Relaxed structures: Immm V3B4(001) on I-4 ZnAl2Se4(100)

13 cells of V3B4(001) on 2 of ZnAl2Se4(100), with [320] along [001]; the film is strained by +2.7% and +0.5% in the plane and −0.4% along its normal. The learned potential PET-MAD placed the film on the substrate, for up to three pairs of terminations. DFT then relaxed up to 6 Å on each side of the interface, with the rest of the substrate held and the rest of the film rigid, and the same atoms of each slab alone.

The interface (28 Al, 104 B, 56 Se, 78 V and 14 Zn atoms), relaxed in r2SCAN+rVV10:
280
Lattice="0 10.8518 0 -11.0858 0 0 0 0 46.08" pbc="T T F"
Se -9.623 1.282 6.913
Se -4.08 1.282 6.913
Se -6.972 4.137 7.025
Se -1.429 4.137 7.025
Al -8.346 2.65 8.256
Al -2.803 2.65 8.256
Zn -10.737 0.457 8.745
Zn -5.194 0.457 8.745
Al -5.915 4.981 8.846
Al -0.372 4.981 8.846
Se -6.951 6.881 9.802
Se -1.408 6.881 9.802
Se -9.669 3.954 9.919
Se -4.126 3.954 9.919
Se -9.631 9.416 9.855
Se -4.088 9.416 9.855
Se -6.991 1.47 9.952
Se -1.448 1.47 9.952
Zn -8.328 5.45 11.302
Zn -2.785 5.45 11.302
Al -11.075 8.152 11.284
Al -5.532 8.152 11.284
Al -8.3 10.835 11.27
Al -2.757 10.835 11.27
Se -9.712 1.414 12.6
Se -4.169 1.414 12.6
Se -6.855 3.991 12.652
Se -1.312 3.991 12.652
Se -9.682 6.86 12.744
Se -4.14 6.86 12.744
Se -7.003 9.417 12.688
Se -1.46 9.417 12.688
Zn -5.543 0 14.056
Zn 0 0 14.056
Al -8.314 2.713 14.056
Al -2.772 2.713 14.056
Al -5.543 5.426 14.056
Al 0 5.426 14.056
Se -6.946 6.86 15.367
Se -1.403 6.86 15.367
Se -9.626 9.417 15.424
Se -4.083 9.417 15.424
Se -6.911 1.435 15.515
Se -1.368 1.435 15.515
Se -9.774 3.991 15.459
Se -4.231 3.991 15.459
Al -8.314 0 16.827
Al -2.772 0 16.827
Zn -8.314 5.426 16.827
Zn -2.772 5.426 16.827
Al -5.543 8.139 16.827
Al 0 8.139 16.827
Se -9.718 1.435 18.139
Se -4.175 1.435 18.139
Se -6.855 3.991 18.195
Se -1.312 3.991 18.195
Se -7.003 9.417 18.23
Se -1.46 9.417 18.23
Se -9.682 6.86 18.287
Se -4.14 6.86 18.287
Zn -5.543 0 19.599
Zn 0 0 19.599
Al -8.314 2.713 19.599
Al -2.772 2.713 19.599
Al -5.543 5.426 19.599
Al 0 5.426 19.599
Se -9.623 9.252 20.808
Se -6.857 6.943 20.881
Se -1.282 1.468 21.013
Se -9.728 4.026 21.024
Se -4.221 3.984 21.027
Se -4.003 9.457 20.998
Se -6.912 1.393 21.085
Se -1.42 6.702 21.066
Al -8.306 10.637 22.209
Zn -8.278 5.543 22.312
Al -11.01 8.041 22.362
Al -5.369 8.066 22.395
Al -2.53 10.785 22.371
Zn -2.86 5.311 22.66
Se -9.782 1.147 23.454
Se -6.65 4.268 23.632
Se -6.887 9.373 23.73
Se -1.233 9.374 23.801
Se -3.478 1.513 23.858
Se -9.588 6.888 23.886
Se -4.226 6.843 24.093
Se -1.443 4.055 24.24
Al -8.159 2.613 24.348
Zn -5.286 0.162 24.439
Al -11.078 5.592 25.385
Zn -10.869 0.074 25.473
Al -6.179 5.821 25.54
Se -6.843 1.379 25.868
Al -1.663 1.976 25.94
Se -9.624 3.636 25.852
Se -4.25 3.628 26.267
Se -3.383 10.013 26.343
V -10.544 2.211 27.739
V -1.138 10.575 27.739
V -3.686 1.363 27.834
V -6.21 2.947 27.81
V -2.056 3.884 27.753
V -8.803 4.713 27.837
V -4.545 5.503 27.835
V -7.076 7.119 27.792
V -2.842 8.039 27.838
V -9.689 8.859 27.834
V -7.91 0.519 27.868
V -0.305 6.409 27.861
V -5.367 9.719 27.855
B -10.074 0.111 28.412
B -1.571 1.794 28.418
B -2.425 5.966 28.439
B -9.236 6.78 28.437
B -4.974 7.606 28.439
B -0.716 8.465 28.447
B -7.515 9.261 28.401
B -5.781 0.905 28.533
B -8.371 2.596 28.484
B -10.978 4.305 28.454
B -6.667 5.078 28.461
B -4.101 3.43 28.587
B -3.253 10.118 28.594
B -9.248 1.356 29.328
B -0.718 3.034 29.317
B -10.091 5.537 29.347
B -8.384 8.033 29.328
B -10.935 9.716 29.326
B -2.382 0.535 29.351
B -4.954 2.174 29.395
B -7.513 3.843 29.352
B -3.242 4.704 29.371
B -5.818 6.353 29.361
B -1.571 7.215 29.375
B -4.119 8.845 29.372
B -6.677 10.509 29.372
V -0.287 0.944 30.227
V -7.088 1.765 30.246
V -9.653 3.446 30.226
V -1.131 5.112 30.242
V -7.928 5.941 30.25
V -6.246 8.442 30.239
V -8.806 10.12 30.243
V -4.535 0.097 30.271
V -2.823 2.599 30.255
V -5.384 4.276 30.259
V -3.682 6.785 30.252
V -10.514 7.625 30.253
V -1.977 9.287 30.256
B -2.396 0.52 31.097
B -9.236 1.354 31.084
B -4.959 2.184 31.118
B -0.699 3.023 31.08
B -7.519 3.854 31.097
B -3.253 4.693 31.104
B -10.08 5.529 31.09
B -5.815 6.36 31.097
B -1.553 7.199 31.102
B -8.37 8.029 31.083
B -4.11 8.86 31.107
B -10.935 9.708 31.084
B -6.67 10.527 31.103
B -10.081 0.103 32.014
B -5.814 0.931 32.034
B -1.545 1.771 32.02
B -8.376 2.602 32.019
B -4.104 3.44 32.031
B -10.931 4.273 32.016
B -6.667 5.107 32.026
B -2.404 5.945 32.029
B -9.223 6.778 32.018
B -4.963 7.611 32.027
B -0.696 8.452 32.023
B -7.522 9.277 32.022
B -3.251 10.117 32.026
V -7.946 0.518 32.684
V -3.682 1.353 32.684
V -10.504 2.187 32.684
V -6.241 3.022 32.684
V -1.977 3.857 32.684
V -8.799 4.692 32.684
V -4.535 5.526 32.684
V -0.271 6.361 32.684
V -7.093 7.196 32.684
V -2.829 8.031 32.684
V -9.652 8.865 32.684
V -5.388 9.7 32.684
V -1.124 10.535 32.684
V -10.077 0.1 34.326
V -5.813 0.935 34.326
V -1.549 1.77 34.326
V -8.371 2.605 34.326
V -4.107 3.439 34.326
V -10.929 4.274 34.326
V -6.666 5.109 34.326
V -2.402 5.944 34.326
V -9.224 6.778 34.326
V -4.96 7.613 34.326
V -0.696 8.448 34.326
V -7.518 9.283 34.326
V -3.255 10.117 34.326
B -7.945 0.517 34.988
B -3.681 1.352 34.988
B -10.503 2.186 34.988
B -6.24 3.021 34.988
B -1.976 3.856 34.988
B -8.798 4.691 34.988
B -4.534 5.525 34.988
B -0.27 6.36 34.988
B -7.092 7.195 34.988
B -2.829 8.03 34.988
B -9.651 8.864 34.988
B -5.387 9.699 34.988
B -1.123 10.534 34.988
B -4.534 0.099 35.913
B -0.27 0.934 35.913
B -7.092 1.769 35.913
B -2.828 2.603 35.913
B -9.65 3.438 35.913
B -5.386 4.273 35.913
B -1.123 5.108 35.913
B -7.945 5.942 35.913
B -3.681 6.777 35.913
B -10.503 7.612 35.913
B -6.239 8.447 35.913
B -1.975 9.281 35.913
B -8.797 10.116 35.913
V -2.403 0.516 36.748
V -9.225 1.351 36.748
V -4.961 2.186 36.748
V -0.697 3.021 36.748
V -7.519 3.856 36.748
V -3.255 4.69 36.748
V -10.078 5.525 36.748
V -5.814 6.36 36.748
V -1.55 7.195 36.748
V -8.372 8.029 36.748
V -4.108 8.864 36.748
V -10.93 9.699 36.748
V -6.666 10.534 36.748
B -4.533 0.099 37.641
B -0.269 0.933 37.641
B -7.091 1.768 37.641
B -2.828 2.603 37.641
B -9.65 3.438 37.641
B -5.386 4.273 37.641
B -1.122 5.107 37.641
B -7.944 5.942 37.641
B -3.68 6.777 37.641
B -10.502 7.612 37.641
B -6.239 8.446 37.641
B -1.975 9.281 37.641
B -8.797 10.116 37.641
B -7.944 0.513 38.6
B -3.68 1.348 38.6
B -10.502 2.183 38.6
B -6.239 3.018 38.6
B -1.975 3.852 38.6
B -8.797 4.687 38.6
B -4.533 5.522 38.6
B -0.269 6.357 38.6
B -7.092 7.191 38.6
B -2.828 8.026 38.6
B -9.65 8.861 38.6
B -5.386 9.696 38.6
B -1.122 10.53 38.6
V -10.076 0.098 39.108
V -5.812 0.933 39.108
V -1.548 1.768 39.108
V -8.37 2.603 39.108
V -4.107 3.437 39.108
V -10.929 4.272 39.108
V -6.665 5.107 39.108
V -2.401 5.941 39.108
V -9.223 6.776 39.108
V -4.959 7.611 39.108
V -0.696 8.446 39.108
V -7.518 9.28 39.108
V -3.254 10.115 39.108

The strained slab of Immm V3B4(001) alone (104 B and 78 V atoms), relaxed in r2SCAN+rVV10:
182
Lattice="0 10.8518 0 -11.0858 0 0 0 0 25.6" pbc="T T F"
V -7.776 0.432 7.169
V -3.512 1.267 7.169
V -10.335 2.101 7.169
V -6.071 2.936 7.169
V -1.807 3.771 7.169
V -8.629 4.605 7.169
V -4.365 5.44 7.169
V -0.101 6.275 7.169
V -6.924 7.11 7.169
V -2.66 7.944 7.169
V -9.482 8.779 7.169
V -5.218 9.614 7.169
V -0.954 10.449 7.169
B -9.908 0.014 7.726
B -5.644 0.849 7.726
B -1.381 1.684 7.726
B -8.203 2.519 7.726
B -3.939 3.353 7.726
B -10.761 4.188 7.726
B -6.497 5.023 7.726
B -2.233 5.858 7.726
B -9.055 6.692 7.726
B -4.792 7.527 7.726
B -0.528 8.362 7.726
B -7.35 9.197 7.726
B -3.086 10.031 7.726
B -2.233 0.432 8.647
B -9.055 1.266 8.647
B -4.792 2.101 8.647
B -0.528 2.936 8.647
B -7.35 3.771 8.647
B -3.086 4.606 8.647
B -9.908 5.44 8.647
B -5.644 6.275 8.647
B -1.381 7.11 8.647
B -8.203 7.944 8.647
B -3.939 8.779 8.647
B -10.761 9.614 8.647
B -6.497 10.449 8.647
V -4.365 0.014 9.547
V -0.102 0.849 9.547
V -6.924 1.684 9.547
V -2.66 2.519 9.547
V -9.482 3.353 9.547
V -5.218 4.188 9.547
V -0.954 5.023 9.547
V -7.776 5.858 9.547
V -3.513 6.692 9.547
V -10.335 7.527 9.547
V -6.071 8.362 9.547
V -1.807 9.197 9.547
V -8.629 10.031 9.547
B -2.233 0.432 10.391
B -9.055 1.267 10.391
B -4.792 2.101 10.391
B -0.528 2.936 10.391
B -7.35 3.771 10.391
B -3.086 4.606 10.391
B -9.908 5.44 10.391
B -5.644 6.275 10.391
B -1.381 7.11 10.391
B -8.203 7.944 10.391
B -3.939 8.779 10.391
B -10.761 9.614 10.391
B -6.497 10.449 10.391
B -9.908 0.014 11.316
B -5.644 0.849 11.316
B -1.381 1.684 11.316
B -8.203 2.519 11.316
B -3.939 3.353 11.316
B -10.761 4.188 11.316
B -6.497 5.023 11.316
B -2.233 5.858 11.316
B -9.055 6.692 11.316
B -4.792 7.527 11.316
B -0.528 8.362 11.316
B -7.35 9.197 11.316
B -3.086 10.031 11.316
V -7.777 0.432 11.977
V -3.513 1.266 11.977
V -10.335 2.101 11.977
V -6.071 2.936 11.977
V -1.807 3.771 11.977
V -8.629 4.606 11.977
V -4.365 5.44 11.977
V -0.102 6.275 11.977
V -6.924 7.11 11.977
V -2.66 7.944 11.977
V -9.482 8.779 11.977
V -5.218 9.614 11.977
V -0.954 10.449 11.977
V -9.907 0.014 13.62
V -5.643 0.849 13.62
V -1.379 1.683 13.62
V -8.201 2.518 13.62
V -3.938 3.353 13.62
V -10.76 4.188 13.62
V -6.496 5.023 13.62
V -2.232 5.857 13.62
V -9.054 6.692 13.62
V -4.79 7.527 13.62
V -0.527 8.362 13.62
V -7.349 9.196 13.62
V -3.085 10.031 13.62
B -7.776 0.431 14.281
B -3.512 1.265 14.281
B -10.334 2.1 14.281
B -6.07 2.935 14.281
B -1.806 3.769 14.281
B -8.628 4.604 14.281
B -4.364 5.439 14.281
B -0.101 6.274 14.281
B -6.923 7.109 14.281
B -2.659 7.943 14.281
B -9.481 8.778 14.281
B -5.217 9.613 14.281
B -0.953 10.448 14.281
B -4.364 0.013 15.206
B -0.1 0.848 15.206
B -6.922 1.683 15.206
B -2.659 2.517 15.206
B -9.48 3.352 15.206
B -5.217 4.187 15.206
B -0.953 5.022 15.206
B -7.775 5.856 15.206
B -3.511 6.691 15.206
B -10.333 7.526 15.206
B -6.069 8.361 15.206
B -1.806 9.195 15.206
B -8.628 10.03 15.206
V -2.233 0.43 16.042
V -9.055 1.265 16.042
V -4.791 2.1 16.042
V -0.528 2.935 16.042
V -7.35 3.769 16.042
V -3.086 4.604 16.042
V -9.908 5.439 16.042
V -5.644 6.274 16.042
V -1.38 7.108 16.042
V -8.202 7.943 16.042
V -3.939 8.778 16.042
V -10.761 9.613 16.042
V -6.497 10.447 16.042
B -4.363 0.013 16.934
B -0.1 0.847 16.934
B -6.922 1.682 16.934
B -2.658 2.517 16.934
B -9.48 3.352 16.934
B -5.216 4.186 16.934
B -0.952 5.021 16.934
B -7.774 5.856 16.934
B -3.511 6.691 16.934
B -10.333 7.525 16.934
B -6.069 8.36 16.934
B -1.805 9.195 16.934
B -8.627 10.03 16.934
B -7.775 0.427 17.893
B -3.511 1.262 17.893
B -10.333 2.097 17.893
B -6.069 2.931 17.893
B -1.805 3.766 17.893
B -8.627 4.601 17.893
B -4.364 5.436 17.893
B -0.1 6.27 17.893
B -6.922 7.105 17.893
B -2.658 7.94 17.893
B -9.48 8.775 17.893
B -5.216 9.609 17.893
B -0.953 10.444 17.893
V -9.906 0.012 18.401
V -5.643 0.847 18.401
V -1.379 1.682 18.401
V -8.201 2.516 18.401
V -3.937 3.351 18.401
V -10.759 4.186 18.401
V -6.495 5.021 18.401
V -2.232 5.855 18.401
V -9.054 6.69 18.401
V -4.79 7.525 18.401
V -0.526 8.36 18.401
V -7.348 9.194 18.401
V -3.084 10.029 18.401
